Relaxed point defects in GaAl2O5 (Pnnm)

Each is one defect in a periodic cell, named by the atoms that it adds and removes. Nearby atoms may have rearranged, and its site needn't be the most stable one. Unless it was free, the lattice is the bulk crystal's, which may come from another functional.

Zn in place of one Ga atom (Al16Ga7O40Zn, charge -1), loosely relaxed in r2SCAN:
64
Lattice="7.8383 0 5.8747 -7.8383 0 5.8747 0 -8.3445 5.8747" pbc="T T T"
Al -2.308 -1.66 2.937
O 0.859 -0.861 2.962
O 2.548 -2.824 4.444
O -1.417 -1.318 4.382
Al -0.009 -0.014 4.408
O -0.054 -4.886 5.844
O -0.843 -7.42 5.871
Zn 1.641 -6.052 5.87
Al -1.581 -5.846 5.87
O 3.101 -4.911 5.873
O -3.031 -3.361 5.87
O 0.014 -3.429 5.891
Al 1.605 -2.533 5.873
Ga -1.57 -2.331 5.873
O 0.785 -0.981 5.873
Al 0.001 -8.334 7.342
O -2.526 -5.491 7.292
Al -3.914 -4.168 7.347
Al 3.937 -4.158 7.322
O -5.292 -2.829 7.31
O 2.557 -2.816 7.298
Al -0.01 -0.013 7.336
O 1.356 -7.089 7.432
O -1.42 -1.314 7.363
O 6.456 -1.327 7.392
O -3.962 -7.6 8.786
O -0.932 -7.557 8.826
O 3.873 -7.601 8.831
Al 2.285 -6.663 8.794
Ga -2.361 -6.485 8.798
Ga 5.475 -6.487 8.818
O -4.701 -5.138 8.805
O 3.134 -5.137 8.812
O -3.119 -3.198 8.805
O 4.721 -3.2 8.815
Ga -5.488 -1.839 8.817
Ga 2.351 -1.838 8.803
Al -2.309 -1.658 8.808
O 0.858 -0.863 8.781
O -3.885 -0.716 8.807
O 3.956 -0.716 8.811
O -6.478 -7.094 10.185
O 1.393 -7.035 10.245
O -1.383 -1.327 10.227
O -2.499 -5.484 10.302
O 5.3 -5.5 10.328
Al -3.902 -4.159 10.297
Al 3.922 -4.171 10.271
O 2.543 -2.832 10.308
O -0.788 -7.373 11.746
Ga 1.571 -6.044 11.746
Al -1.61 -5.834 11.746
O 2.993 -4.956 11.748
O -0.027 -4.914 11.746
O 0.07 -3.457 11.749
O -2.952 -3.342 11.746
Al 1.634 -2.51 11.747
Ga -1.509 -2.296 11.748
O 0.763 -1.006 11.747
O 1.393 -7.035 13.248
O -2.498 -5.483 13.192
O -0.931 -7.555 14.668
Al 2.287 -6.664 14.697
Al 0.002 -8.336 16.15

Zn in place of one Ga atom (Al16Ga7O40Zn, charge +1), loosely relaxed in r2SCAN:
64
Lattice="7.8383 0 5.8747 -7.8383 0 5.8747 0 -8.3445 5.8747" pbc="T T T"
Al -0.177 -0.142 1.396
O 1.146 -0.438 2.739
Al -2.354 -1.661 2.948
O -1.262 -1.361 4.263
O 2.543 -2.864 4.423
Zn 1.176 -5.986 5.634
O 0.018 -3.422 5.653
Al 1.596 -2.465 5.849
Ga -1.562 -2.317 5.786
O 0.883 -0.879 5.761
O -3.043 -3.315 5.884
O -0.693 -7.293 5.962
Al -1.6 -5.772 5.979
O -0.115 -4.721 6.311
O 2.902 -5.423 6.407
O 2.421 -6.721 7.039
O -2.606 -5.496 7.348
Al -3.945 -4.136 7.331
O 2.499 -2.925 7.271
O -5.33 -2.806 7.323
O -1.319 -1.372 7.293
O 6.335 -1.394 7.332
Al -0.005 -0.001 7.272
Al 3.909 -4.248 7.498
O -3.997 -7.661 8.542
O -0.948 -7.584 8.729
O 0.891 -0.87 8.714
Al 2.404 -6.731 8.841
Ga -2.423 -6.543 8.808
O -4.745 -5.102 8.822
O -3.081 -3.152 8.756
Ga 2.347 -1.915 8.795
Ga -5.425 -1.77 8.802
Al -2.217 -1.6 8.756
O -3.808 -0.695 8.768
Ga 5.491 -6.495 8.914
O 4.652 -3.178 8.858
O 3.215 -5.179 8.986
O 3.919 -0.711 8.973
O 3.932 -7.667 9.257
O -6.497 -7.113 10.071
O 1.255 -6.845 10.148
Al -3.835 -4.108 10.11
Al 0.005 -8.25 10.242
Al 0.036 -0.072 10.212
O -2.652 -5.576 10.33
Al 3.913 -4.163 10.349
O 2.453 -2.874 10.331
O -1.376 -1.409 10.269
O 5.432 -5.418 10.374
O -0.126 -4.875 11.59
O -0.861 -7.398 11.694
Ga 1.502 -5.95 11.699
O -3.137 -3.528 11.74
Ga -1.677 -2.443 11.721
Al -1.687 -5.867 11.767
O 2.991 -4.961 11.79
Al 1.562 -2.507 11.769
O 0.754 -0.958 11.752
O -0.038 -3.458 11.936
O 1.286 -6.948 13.199
O -2.476 -5.502 13.271
Al 2.284 -6.659 14.596
O -1.017 -7.703 14.677

Zn in place of one Ga atom (Al16Ga7O40Zn, charge +3), loosely relaxed in r2SCAN:
64
Lattice="7.8383 0 5.8747 -7.8383 0 5.8747 0 -8.3445 5.8747" pbc="T T T"
Al -0.092 -0.101 1.469
O 1.488 -0.129 2.433
Al -2.362 -1.759 3.022
O 2.46 -2.741 4.388
O -1.369 -1.289 4.384
O 2.854 -4.922 5.843
Al -1.692 -5.719 5.922
O -2.967 -3.438 5.897
Al 1.577 -2.414 5.855
Ga -1.638 -2.223 5.947
O 0.725 -0.892 5.924
O -0.474 -7.152 6.01
O -0.214 -4.697 5.994
O -0.034 -3.276 5.952
Zn 1.235 -5.88 6.082
O 2.538 -2.845 7.259
O -5.264 -2.744 7.303
O -2.629 -5.57 7.358
Al 3.84 -4.254 7.412
Al -3.945 -4.142 7.37
O 6.416 -1.361 7.462
O -1.466 -1.215 7.463
O -3.828 -7.741 8.446
O 3.986 -7.683 8.667
O 2.918 -5.293 8.739
O -0.784 -7.544 8.844
Ga -2.292 -6.543 8.838
O -4.785 -5.095 8.812
O -3.121 -3.235 8.844
Ga 2.358 -1.904 8.805
Ga -5.383 -1.692 8.754
Ga 5.521 -6.519 8.86
O 4.636 -3.298 8.862
Al -2.305 -1.709 8.898
O 0.897 -0.83 8.858
Al 2.354 -6.949 8.992
O 3.939 -0.747 9.019
O -3.806 -0.7 9.19
O -6.063 -7.343 10.177
Al -3.972 -4.178 10.231
O -2.661 -5.6 10.328
Al 3.844 -4.22 10.327
O 2.488 -2.881 10.313
O -1.424 -1.333 10.349
Al -0.037 -0.127 10.332
O 1.344 -7.056 10.386
O 5.156 -5.617 10.382
Al -0.142 -8.197 10.498
O -5.225 -7.115 11.247
Ga 1.455 -5.949 11.814
Al -1.753 -5.772 11.797
O -0.146 -4.881 11.754
O 2.912 -4.909 11.806
O -3.03 -3.507 11.764
Al 1.597 -2.536 11.762
Ga -1.623 -2.388 11.818
O 0.716 -1.002 11.773
O -0.891 -7.298 11.873
O -0.004 -3.438 11.853
Al -0.029 -8.286 13.297
O 1.345 -7.001 13.297
O -2.639 -5.535 13.258
Al 2.521 -6.71 14.497
O -0.793 -7.464 14.858

Zn in place of one Ga atom (Al16Ga7O40Zn, atomic moments summing to 0.9 μB), loosely relaxed in r2SCAN:
64
Lattice="7.8383 0 5.8747 -7.8383 0 5.8747 0 -8.3445 5.8747" pbc="T T T"
Al -2.27 -1.657 2.945
O 0.928 -0.796 2.955
O -1.326 -1.392 4.374
Al -0.003 -0.004 4.415
O 2.478 -2.914 4.461
O -0.055 -4.825 5.578
O -0.84 -7.417 5.86
Zn 1.574 -6.021 5.863
Al -1.577 -5.845 5.851
O 3.11 -4.951 5.875
O -3.039 -3.35 5.869
Al 1.579 -2.499 5.893
Ga -1.575 -2.335 5.889
O 0.811 -0.946 5.884
O 0.01 -3.467 6.103
Al -0.002 -8.336 7.337
O -2.45 -5.438 7.304
Al -3.911 -4.17 7.334
O -5.343 -2.874 7.315
O 2.568 -2.841 7.283
O 1.281 -6.994 7.444
Al 3.966 -4.14 7.365
O 6.498 -1.369 7.388
O -1.405 -1.315 7.369
O -3.955 -7.615 8.706
O -0.974 -7.613 8.829
O 3.839 -7.612 8.767
Al 2.26 -6.653 8.808
Ga -2.362 -6.481 8.791
Ga 5.45 -6.503 8.816
O -4.65 -5.167 8.802
O 3.133 -5.133 8.801
O -3.155 -3.161 8.803
O 4.732 -3.193 8.826
Ga -5.481 -1.877 8.827
Ga 2.373 -1.848 8.805
Al -2.302 -1.638 8.813
O 0.892 -0.842 8.781
O -3.895 -0.723 8.875
O 3.982 -0.722 8.867
O -6.464 -7.076 10.186
O 1.346 -6.982 10.249
O -1.362 -1.333 10.229
O -2.485 -5.474 10.31
O 5.281 -5.515 10.324
Al 3.92 -4.174 10.276
Al -3.87 -4.149 10.26
O 2.551 -2.837 10.31
O 0.052 -3.47 11.563
O 3.018 -4.983 11.749
O -2.986 -3.342 11.746
Al 1.62 -2.504 11.736
Ga -1.519 -2.312 11.735
O 0.801 -0.97 11.745
O -0.815 -7.396 11.753
Ga 1.561 -6.018 11.761
Al -1.595 -5.846 11.755
O -0.033 -4.883 11.934
Al -0.01 -8.343 13.215
O -2.549 -5.511 13.17
O 1.364 -7.012 13.254
O -0.942 -7.559 14.679
Al 2.298 -6.676 14.679
Al 0.012 -8.339 16.151

Zn in place of one Ga atom (Al16Ga7O40Zn, charge +2, atomic moments summing to 0.9 μB), loosely relaxed in r2SCAN:
64
Lattice="7.8383 0 5.8747 -7.8383 0 5.8747 0 -8.3445 5.8747" pbc="T T T"
Al -0.173 -0.128 1.412
O 1.175 -0.4 2.729
Al -2.354 -1.644 2.947
O -1.281 -1.325 4.267
O 2.562 -2.842 4.419
Zn 0.988 -6.04 5.53
O 0.026 -3.381 5.616
Al 1.61 -2.449 5.836
Ga -1.565 -2.297 5.785
O 0.879 -0.876 5.764
O -3.017 -3.345 5.88
O -0.646 -7.217 6.001
Al -1.635 -5.725 5.991
O -0.112 -4.685 6.265
O 2.87 -5.592 6.443
O 2.307 -6.682 7.051
Al -3.949 -4.134 7.331
O 2.485 -3.016 7.253
O -5.326 -2.801 7.319
O 6.335 -1.365 7.329
O -1.333 -1.34 7.289
Al 0.013 -0.005 7.273
O -2.619 -5.495 7.37
Al 3.947 -4.218 7.534
O -3.979 -7.666 8.545
O -0.924 -7.553 8.746
O -3.068 -3.156 8.743
Al -2.218 -1.611 8.747
O 0.882 -0.935 8.685
O -3.81 -0.704 8.73
Ga -2.419 -6.546 8.825
O -4.751 -5.096 8.839
Ga 2.339 -1.958 8.77
Ga -5.439 -1.763 8.795
Al 2.412 -6.737 8.934
Ga 5.535 -6.502 8.907
O 4.674 -3.181 8.859
O 3.904 -0.739 8.917
O 3.191 -5.171 8.977
O 3.952 -7.657 9.154
O -6.408 -7.205 10.102
Al -3.816 -4.078 10.087
O 1.271 -6.854 10.211
Al 0.081 -0.131 10.167
Al -0.003 -8.235 10.263
O -2.672 -5.569 10.347
O 2.467 -2.874 10.33
O -1.397 -1.383 10.265
O 5.416 -5.441 10.363
Al 3.905 -4.166 10.358
O -0.128 -4.871 11.633
O -0.851 -7.38 11.711
Ga -1.677 -2.426 11.719
Al -1.682 -5.857 11.762
Ga 1.494 -5.931 11.758
O 2.994 -4.96 11.796
O -3.138 -3.531 11.752
Al 1.568 -2.502 11.765
O 0.734 -0.963 11.753
O -0.04 -3.44 11.931
O 1.308 -6.962 13.231
O -2.54 -5.531 13.248
Al 2.318 -6.672 14.613
O -0.949 -7.664 14.688

Hg in place of one Al atom (Al15Ga8HgO40, charge -1), loosely relaxed in r2SCAN:
64
Lattice="7.8383 0 5.8747 -7.8383 0 5.8747 0 -8.3445 5.8747" pbc="T T T"
O 1.05 -0.629 2.926
Al -2.229 -1.709 2.987
O 2.443 -3.219 4.102
O -1.214 -1.452 4.38
O -0.057 -4.841 5.637
Al -1.546 -5.876 5.845
O -3.046 -3.325 5.844
Hg 1.893 -2.177 5.827
Ga 1.552 -5.859 5.868
Ga -1.481 -2.433 5.905
O -6.982 -0.917 5.886
O 0.797 -0.478 5.898
O -0.138 -3.631 6.485
Al -0.014 -8.312 7.327
O -2.435 -5.486 7.267
Al -3.863 -4.201 7.301
O -5.275 -2.872 7.25
O 1.256 -6.873 7.355
Al 3.968 -4.211 7.37
O 6.518 -1.384 7.406
O -1.324 -1.335 7.364
O 2.548 -3.117 7.589
O -4.025 -7.701 8.723
O -4.569 -5.323 8.728
O 3.82 -7.699 8.79
O -1.047 -7.622 8.804
Al 2.231 -6.745 8.787
Ga -2.481 -6.496 8.772
Ga 5.36 -6.476 8.801
O 3.278 -5.317 8.816
O -3.07 -3.246 8.76
Ga -5.492 -1.894 8.76
Al -2.241 -1.711 8.789
O 1.057 -0.601 8.791
O 4.781 -3.245 8.877
Ga 2.338 -1.883 8.861
O -3.855 -0.817 8.899
O 3.989 -0.814 8.891
O 1.205 -6.806 10.179
Al -3.899 -4.24 10.219
O -1.244 -1.45 10.198
Al -0.076 -8.237 10.287
O -6.527 -6.917 10.277
O -2.499 -5.463 10.27
O 5.328 -5.525 10.339
Al 3.954 -4.211 10.293
O 2.441 -2.946 10.336
O -0.046 -4.791 11.459
O 6.962 -7.476 11.735
O -1.003 -7.353 11.726
Ga 1.527 -5.943 11.736
Al -1.611 -5.758 11.712
O 3.075 -5.057 11.745
O -3.076 -3.294 11.715
O -4.692 -5.072 11.751
Al 1.584 -2.494 11.762
Ga -1.568 -2.327 11.754
O 0.013 -3.444 12.036
Al -0.108 -8.203 13.214
O -2.399 -5.392 13.202
O 1.132 -6.719 13.32
O -1.038 -7.592 14.724
Al 2.217 -6.749 14.677
Al 0.005 -8.318 16.167

Hg in place of one Al atom (Al15Ga8HgO40, charge +1, atomic moments summing to 1.8 μB), loosely relaxed in r2SCAN:
64
Lattice="7.8383 0 5.8747 -7.8383 0 5.8747 0 -8.3445 5.8747" pbc="T T T"
Al -0.008 -0.033 1.467
O 0.91 -0.821 2.949
Al -2.31 -1.68 2.978
O -3.842 -0.632 3.378
O 3.214 -2.578 4.268
O -1.348 -1.323 4.38
O -0.202 -3.66 5.2
Ga -1.59 -2.376 5.828
O -0.779 -7.404 5.892
Ga 1.46 -6.011 5.878
Al -1.685 -5.912 5.909
O 2.793 -4.714 5.886
O -3.035 -3.426 5.905
O 0.841 -0.772 5.883
O -0.157 -4.89 6.009
Hg 1.629 -2.699 5.956
O -2.633 -5.565 7.321
Al -3.984 -4.215 7.328
O -5.27 -2.827 7.305
O 1.444 -7.041 7.367
Al 4.035 -4.199 7.44
O 3.127 -2.541 7.403
O -1.267 -1.472 7.367
O 6.364 -1.32 7.378
O -3.822 -0.619 8.359
O -3.994 -7.698 8.53
Ga -5.403 -1.723 8.72
O -0.899 -7.551 8.788
Ga -2.409 -6.607 8.784
Al 2.307 -6.644 8.824
O -4.775 -5.084 8.839
O 3.072 -5.075 8.813
O -3.017 -3.272 8.79
Al -2.281 -1.639 8.772
O 0.923 -0.81 8.818
Ga 5.437 -6.594 8.879
O 4.862 -3.3 8.909
Ga 2.44 -1.737 8.899
O 3.854 -7.695 9.1
O 1.324 -6.956 10.211
Al -0.02 -8.303 10.277
O -6.424 -7.031 10.26
O -2.723 -5.731 10.333
Al -3.841 -4.265 10.264
Al 3.892 -4.203 10.315
O 2.562 -2.835 10.323
O -1.454 -1.344 10.263
Al -0.008 -0.043 10.302
O 5.225 -5.585 10.363
O -0.123 -4.894 11.697
O -0.825 -7.335 11.761
Ga 1.457 -6.023 11.754
Al -1.72 -5.794 11.768
O 2.911 -4.959 11.758
O -2.758 -3.718 11.764
O 0.044 -3.448 11.8
Al 1.625 -2.546 11.751
Ga -1.56 -2.355 11.764
O 0.761 -1.018 11.761
Al -0.01 -8.323 13.227
O -2.691 -5.695 13.218
O 1.297 -6.938 13.306
O -0.955 -7.639 14.705
Al 2.296 -6.653 14.684

Hg in place of one Al atom (Al15Ga8HgO40, atomic moments summing to 0.9 μB), loosely relaxed in r2SCAN:
64
Lattice="7.8383 0 5.8747 -7.8383 0 5.8747 0 -8.3445 5.8747" pbc="T T T"
Al 0.001 -0.036 1.473
O 0.918 -0.811 2.944
Al -2.315 -1.696 2.987
O -3.845 -0.642 3.399
O 3.118 -2.565 4.347
O -1.347 -1.323 4.383
O -0.227 -3.673 5.242
Ga -1.587 -2.369 5.846
O -0.783 -7.434 5.885
Ga 1.477 -5.989 5.882
Al -1.694 -5.949 5.89
O 2.813 -4.719 5.909
O -3.022 -3.436 5.884
Hg 1.614 -2.689 5.95
O 0.81 -0.749 5.892
O -0.178 -4.922 6.022
O -2.681 -5.653 7.271
Al -3.934 -4.206 7.337
O -5.246 -2.816 7.316
O 1.439 -7.036 7.364
Al 4.017 -4.188 7.435
O 3.101 -2.557 7.436
O -1.293 -1.421 7.364
O 6.363 -1.322 7.388
O -3.823 -0.649 8.349
O -3.993 -7.702 8.558
O -2.902 -3.372 8.7
O -0.899 -7.541 8.789
Al 2.314 -6.663 8.821
Ga -2.41 -6.591 8.789
O -4.784 -5.072 8.825
O 3.07 -5.088 8.82
Ga -5.402 -1.763 8.784
Al -2.305 -1.739 8.759
O 0.918 -0.803 8.823
Ga 5.43 -6.605 8.858
O 4.88 -3.32 8.916
Ga 2.429 -1.742 8.904
O 3.86 -7.715 9.082
O 1.331 -6.952 10.214
Al -3.824 -4.151 10.187
O -1.462 -1.345 10.236
Al -0.021 -8.295 10.277
O -6.416 -7.023 10.269
O -2.73 -5.692 10.315
Al 3.901 -4.208 10.31
O 2.569 -2.832 10.332
Al -0.01 -0.041 10.294
O 5.216 -5.609 10.35
O -0.119 -4.882 11.711
O -0.833 -7.296 11.754
Ga 1.464 -6.013 11.756
Al -1.739 -5.748 11.753
O 2.908 -4.941 11.756
O -2.742 -3.705 11.762
O 0.056 -3.433 11.801
Al 1.647 -2.546 11.771
Ga -1.552 -2.335 11.755
O 0.76 -1.025 11.758
Al -0.023 -8.305 13.229
O -2.701 -5.687 13.21
O 1.313 -6.937 13.305
O -0.918 -7.583 14.711
Al 2.302 -6.641 14.69

Hg in place of one Al atom (Al15Ga8HgO40, charge +3), loosely relaxed in r2SCAN:
64
Lattice="7.8383 0 5.8747 -7.8383 0 5.8747 0 -8.3445 5.8747" pbc="T T T"
O 1.137 -0.676 2.959
Al -2.178 -1.694 3.057
O 1.277 -3.601 3.979
O 0.127 -4.005 4.07
Al 0.049 -0.034 4.447
O -1.098 -1.599 4.46
O 2.995 -4.893 5.823
O -0.244 -4.478 5.812
O 4.54 -3.07 5.846
Hg 2.762 -1.799 5.775
O -0.911 -7.387 5.943
Al -1.634 -5.797 5.908
Ga 1.403 -5.766 5.934
O -7 -0.886 5.919
O 1.036 -0.779 5.886
O -3.01 -3.34 5.972
Ga -1.365 -2.607 5.973
Al -3.968 -4.22 7.346
O -5.475 -3.002 7.305
Al -0.017 -8.321 7.351
O 1.175 -6.79 7.421
O -2.448 -5.413 7.42
Al 3.863 -4.177 7.449
Al 0.052 -0.032 7.413
O -1.084 -1.623 7.47
O 6.591 -1.468 7.467
O 2.399 -3.014 7.553
Ga -5.271 -1.754 8.566
O 3.828 -7.504 8.679
Al 2.194 -6.637 8.826
Ga -2.354 -6.544 8.848
Ga 5.46 -6.441 8.798
Al -2.198 -1.531 8.829
O -3.794 -0.591 8.782
O -1.025 -7.769 8.898
O -4.642 -5.238 8.874
O 3.127 -5.143 8.856
O 4.727 -3.187 8.868
O 4.043 -0.757 8.869
O 1.116 -0.549 8.931
O -3.97 -7.645 8.966
O -3.478 -2.972 8.976
Ga 2.388 -1.845 8.953
O 1.243 -6.886 10.26
O -6.684 -6.756 10.299
O 5.336 -5.466 10.315
Al -3.798 -4.368 10.281
Al 3.944 -4.149 10.339
O -1.303 -1.387 10.303
O -2.349 -5.438 10.351
O 2.53 -2.877 10.424
O -0.069 -3.523 11.502
Al 1.483 -2.509 11.747
O -0.842 -7.54 11.813
Ga 1.578 -5.979 11.796
Al -1.52 -5.929 11.818
O 3.108 -5.073 11.773
Ga -1.579 -2.328 11.805
O -0.02 -4.876 12.076
O -2.544 -5.417 13.142
O 1.286 -6.916 13.314
O -1.111 -7.752 14.674
Al 2.221 -6.785 14.783
Al -0.03 -8.277 16.251

Hg in place of one Al atom (Al15Ga8HgO40, charge +2, atomic moments summing to 2.5 μB), loosely relaxed in r2SCAN:
64
Lattice="7.8383 0 5.8747 -7.8383 0 5.8747 0 -8.3445 5.8747" pbc="T T T"
O 0.003 -4.066 3.028
O 1.141 -0.676 2.95
Al -2.17 -1.718 3.115
O 0.92 -3.569 3.664
O -1.106 -1.601 4.502
Al 0.07 -0.069 4.476
O 2.953 -4.814 5.825
Hg 2.807 -1.773 5.825
Ga 1.281 -5.611 5.931
O 4.556 -3.034 5.915
O -7.033 -0.908 5.938
O 1.009 -0.9 5.921
O -0.913 -7.366 5.957
Al -1.614 -5.74 5.953
O -0.289 -4.501 5.988
O -2.952 -3.383 5.994
Ga -1.204 -2.758 5.976
Al -3.954 -4.24 7.349
O -5.406 -2.96 7.291
Al -0.005 -8.27 7.367
O 1.217 -6.776 7.384
O -2.533 -5.489 7.438
Al 3.891 -4.192 7.444
Al 0.068 -0.057 7.436
O -1.102 -1.631 7.459
O 6.557 -1.412 7.509
O 2.36 -3.085 7.652
Ga -5.265 -1.709 8.54
O 3.859 -7.503 8.653
Al 2.198 -6.649 8.806
Ga 5.499 -6.442 8.828
Al -2.199 -1.62 8.818
O -3.771 -0.594 8.788
O -0.953 -7.702 8.934
Ga -2.343 -6.56 8.879
O -4.675 -5.186 8.891
O 3.096 -5.115 8.851
O 4.726 -3.197 8.873
O 4.045 -0.752 8.895
O -3.965 -7.635 9.047
Al -5.599 -6.717 8.95
O -3.45 -2.981 9.02
Ga 2.404 -1.811 9.001
O 1.061 -0.624 8.965
O 1.334 -6.954 10.282
O -6.653 -6.751 10.339
O 5.302 -5.495 10.345
Al -3.832 -4.367 10.29
O -1.345 -1.356 10.304
O -2.386 -5.442 10.384
Al 3.966 -4.143 10.377
O 2.558 -2.857 10.448
O -0.061 -3.506 11.565
O -0.788 -7.521 11.836
Ga 1.595 -6.03 11.811
Al -1.522 -5.942 11.827
O 3.07 -5.037 11.778
Al 1.494 -2.514 11.761
Ga -1.562 -2.264 11.836
O -0.016 -4.906 12.021
O -2.541 -5.429 13.159
O 1.379 -6.985 13.331
O -1.022 -7.674 14.687
Al -0.021 -8.239 16.26

N in place of one O atom (Al16Ga8NO39, charge -1), loosely relaxed in r2SCAN:
64
Lattice="7.8383 0 5.8747 -7.8383 0 5.8747 0 -8.3445 5.8747" pbc="T T T"
Al -0.01 0 1.475
O 0.92 -0.778 2.946
Al -2.284 -1.669 2.992
O -1.367 -1.331 4.415
Al -0.003 -0.011 4.438
O 2.543 -2.837 4.471
O -0.054 -4.913 5.716
O -0.84 -7.437 5.878
Ga 1.513 -5.959 5.873
Al -1.577 -5.851 5.865
O 3.011 -4.963 5.895
O -3.05 -3.333 5.876
Al 1.571 -2.527 5.913
Ga -1.446 -2.447 5.909
O 0.836 -0.914 5.902
N 0.057 -3.514 6.167
O -2.514 -5.49 7.295
Al -3.911 -4.154 7.338
O -5.307 -2.827 7.329
O 2.669 -2.742 7.276
O -1.434 -1.262 7.35
O 1.342 -6.979 7.378
Al 3.932 -4.15 7.357
O 6.451 -1.347 7.407
O -3.965 -7.608 8.783
O -0.928 -7.559 8.821
O 3.856 -7.608 8.769
Al 2.28 -6.653 8.8
Ga -2.362 -6.489 8.802
Ga 5.466 -6.498 8.832
O -4.711 -5.134 8.814
O 3.11 -5.117 8.81
O -3.127 -3.198 8.816
O 4.745 -3.217 8.844
Ga -5.484 -1.85 8.847
Ga 2.361 -1.837 8.8
Al -2.296 -1.662 8.79
O 0.907 -0.792 8.813
O -3.883 -0.721 8.874
O 3.973 -0.719 8.896
O 1.373 -6.989 10.237
O -1.369 -1.354 10.23
O -6.436 -7.034 10.272
O -2.556 -5.518 10.315
Al -3.925 -4.165 10.288
Al 3.92 -4.159 10.297
O 2.517 -2.839 10.305
Al 0 -0.006 10.293
O 5.254 -5.538 10.351
O -0.058 -4.886 11.742
O -2.948 -3.423 11.745
O -0.784 -7.334 11.753
Ga 1.536 -6.021 11.76
Al -1.638 -5.815 11.755
O 2.973 -4.948 11.762
O 0.054 -3.431 11.774
Al 1.633 -2.505 11.758
Ga -1.547 -2.313 11.757
O 0.792 -0.976 11.763
Al -0.016 -8.339 13.212
O -2.54 -5.505 13.203
O 1.358 -6.977 13.285
O -0.912 -7.532 14.713
Al 2.295 -6.667 14.707

N in place of one O atom (Al16Ga8NO39, charge +1, atomic moments summing to 1.5 μB), loosely relaxed in r2SCAN:
64
Lattice="7.8383 0 5.8747 -7.8383 0 5.8747 0 -8.3445 5.8747" pbc="T T T"
Al 0.022 -0.048 1.458
O 0.796 -0.868 3.018
O -1.547 -1.115 4.328
O 2.479 -3.06 4.428
O -0.587 -7.294 5.871
Ga 1.489 -6.296 5.873
Al -1.329 -5.668 5.875
O 2.909 -5.031 5.875
O 0.265 -4.798 5.87
Al 1.654 -3.644 5.876
O -3.035 -3.251 5.873
N 0.336 -2.152 5.886
Ga -1.814 -1.992 5.876
O 0.766 -0.954 5.871
O -2.4 -5.377 7.241
Al -3.876 -4.143 7.336
O 2.487 -3.052 7.317
O -5.283 -2.811 7.347
O 6.408 -1.295 7.349
O 1.555 -7.216 7.426
Al 3.971 -4.247 7.4
O -1.556 -1.106 7.422
O -3.957 -7.677 8.428
O -0.887 -7.429 8.693
Ga -2.414 -6.471 8.682
O -4.63 -5.207 8.732
Ga 2.259 -1.915 8.713
O 0.797 -0.869 8.725
O 3.876 -0.765 8.721
O -3.078 -3.238 8.828
O 4.758 -3.236 8.801
Al 5.463 -1.654 8.753
Al 2.354 -6.721 8.874
Ga 5.429 -6.469 8.943
O 3.207 -5.206 8.887
Ga -5.579 -1.915 8.913
Al -2.372 -1.656 8.876
O -3.959 -0.774 8.959
O 3.883 -7.67 9.155
Al -0.123 -8.167 10.151
O -6.272 -7.222 10.196
Al -3.87 -4.248 10.225
O 1.332 -6.994 10.254
O -2.611 -5.651 10.301
Al 3.96 -4.147 10.289
O 2.546 -2.82 10.275
O -1.417 -1.305 10.273
Al 0.026 -0.052 10.288
O 5.434 -5.38 10.387
O -0.795 -7.372 11.748
Ga 1.551 -5.97 11.746
Al -1.672 -5.836 11.747
O -0.082 -4.906 11.724
O -2.942 -3.532 11.748
O 3.005 -4.916 11.751
O 0.052 -3.451 11.773
Al 1.663 -2.534 11.751
Ga -1.558 -2.355 11.751
O 0.77 -1.034 11.751
O 1.325 -6.986 13.242
O -2.595 -5.638 13.202
Al -0.125 -8.163 13.348
Al 2.357 -6.723 14.618
O -0.886 -7.428 14.809

N in place of one O atom (Al16Ga8NO39, charge +3), loosely relaxed in r2SCAN:
64
Lattice="7.8383 0 5.8747 -7.8383 0 5.8747 0 -8.3445 5.8747" pbc="T T T"
Al 0.02 -0.018 1.486
Al -2.287 -1.631 2.871
O 0.793 -0.846 3.013
Ga 2.256 -1.897 3.063
O -1.459 -1.202 4.353
O 2.481 -3.016 4.47
Ga 1.49 -6.312 5.822
O 2.932 -5.112 5.813
O -0.641 -7.205 5.919
Al -1.306 -5.534 5.922
O 0.311 -4.703 5.902
Al 1.74 -3.641 5.911
O -3.102 -3.253 5.885
Ga -2.186 -1.782 5.858
O 0.539 -0.826 5.98
N 0.978 -1.747 6.684
O -2.429 -5.322 7.248
O 2.751 -3.182 7.259
O -5.258 -2.733 7.346
O 6.375 -1.296 7.28
O 1.511 -7.161 7.419
Al 4.07 -4.402 7.375
Al -3.937 -4.138 7.353
O -1.646 -1.036 7.388
O 1.001 -1.402 7.926
Ga -2.465 -6.499 8.61
O -0.972 -7.494 8.667
O -4.764 -5.171 8.704
Ga 2.751 -2.185 8.735
O -3.12 -3.242 8.846
Al 2.348 -6.753 8.874
O 3.296 -5.272 8.895
O 4.661 -3.146 8.868
Al -2.373 -1.68 8.886
O 3.94 -0.687 8.889
Ga 5.417 -6.494 9.014
O 3.889 -7.688 9.098
O -3.933 -0.799 9.174
Al -0.162 -8.142 10.119
O -6.361 -7.33 10.134
O -2.735 -5.716 10.206
Al -3.93 -4.302 10.173
O -1.253 -1.422 10.199
O 1.321 -7.025 10.26
O 2.443 -2.913 10.326
O 5.494 -5.332 10.392
Al 3.956 -4.234 10.359
O -0.068 -4.838 11.498
O -0.943 -7.244 11.599
Al -1.757 -5.625 11.637
Ga 1.504 -5.955 11.725
O -2.745 -3.753 11.709
Ga -1.491 -2.42 11.728
O 3.015 -4.996 11.781
Al 1.618 -2.48 11.797
O 0.743 -0.969 11.773
O 0.081 -3.481 12.021
Al -0.394 -7.909 13.167
O 1.174 -6.957 13.246
O -2.465 -5.681 13.253
O 3.806 -7.688 14.188
Al 2.277 -6.708 14.584
O -0.904 -7.546 14.837
Al -0.125 -8.294 16.335
